Relaxed surfaces of In2Ni3Sb (P-6m2)

Miller indices refer to the conventional cell with roughly a = 5.3 Å, c = 4.2 Å. A slab's termination, or an adsorbate's site, needn't be the most stable one. Unless it was free, the lattice is the bulk crystal's, which may come from another functional.

A (0001) slab (4 In, 6 Ni and 2 Sb atoms), relaxed in r2SCAN with the first 6 atoms held:
12
Lattice="5.279 0 0 -2.6395 4.5717 0 0 0 20.6987" pbc="T T F"
In 2.639 1.524 5.92
Sb 0 3.048 5.871
In 0 0 8.04
Ni -1.304 2.295 8.04
Ni 1.304 2.295 8.04
Ni 0 4.553 8.04
In 2.639 1.524 10.116
Sb 0 3.048 10.187
Ni 2.639 0.005 12.165
Ni 1.324 2.283 12.165
Ni 3.955 2.283 12.165
In 0 0 12.542

A (0001) slab with H added as an adsorbate (1 H, 4 In, 6 Ni and 2 Sb atoms), relaxed in r2SCAN with the first 6 atoms held:
13
Lattice="5.279 0 0 -2.6395 4.5717 0 0 0 20.6987" pbc="T T F"
In 2.639 1.524 5.92
Sb 0 3.048 5.871
In 0 0 8.04
Ni -1.304 2.295 8.04
Ni 1.304 2.295 8.04
Ni 0 4.553 8.04
In 2.639 1.524 10.097
Sb 0 3.048 10.264
Ni 2.639 0.048 12.225
Ni 1.361 2.262 12.225
Ni 3.918 2.262 12.225
In 0 0 12.584
H 2.639 1.524 13.074

A (0001) slab with H added as an adsorbate (1 H, 4 In, 6 Ni and 2 Sb atoms), relaxed in r2SCAN with the first 6 atoms held:
13
Lattice="5.279 0 0 -2.6395 4.5717 0 0 0 20.6987" pbc="T T F"
In 2.639 1.524 5.92
Sb 0 3.048 5.871
In 0 0 8.04
Ni -1.304 2.295 8.04
Ni 1.304 2.295 8.04
Ni 0 4.553 8.04
In 2.639 1.524 10.139
Sb 0 3.048 10.162
Ni 2.639 0.001 12.225
Ni 1.321 2.285 12.225
Ni 3.958 2.285 12.225
In 0 0 12.566
H 0 3.048 12.97

A (0001) slab with S added as an adsorbate (4 In, 6 Ni, 1 S and 2 Sb atoms), relaxed in r2SCAN with the first 6 atoms held:
13
Lattice="5.279 0 0 -2.6395 4.5717 0 0 0 20.6987" pbc="T T F"
In 2.639 1.524 5.92
Sb 0 3.048 5.871
In 0 0 8.04
Ni -1.304 2.295 8.04
Ni 1.304 2.295 8.04
Ni 0 4.553 8.04
In 2.639 1.524 10.132
Sb -0.001 3.047 10.243
Ni 2.638 0.007 12.282
Ni 1.326 2.281 12.282
Ni 3.952 2.282 12.282
In 2.638 4.571 12.479
S 2.638 1.523 13.831

A (0001) slab with S added as an adsorbate (4 In, 6 Ni, 1 S and 2 Sb atoms), relaxed in r2SCAN with the first 6 atoms held:
13
Lattice="5.279 0 0 -2.6395 4.5717 0 0 0 20.6987" pbc="T T F"
In 2.639 1.524 5.92
Sb 0 3.048 5.871
In 0 0 8.04
Ni -1.304 2.295 8.04
Ni 1.304 2.295 8.04
Ni 0 4.553 8.04
In 2.639 1.523 10.148
Sb 0 3.049 10.17
Ni -1.314 2.288 12.255
Ni 1.314 2.288 12.255
Ni 0 4.564 12.256
In 2.639 4.57 12.451
S 0 3.046 13.799
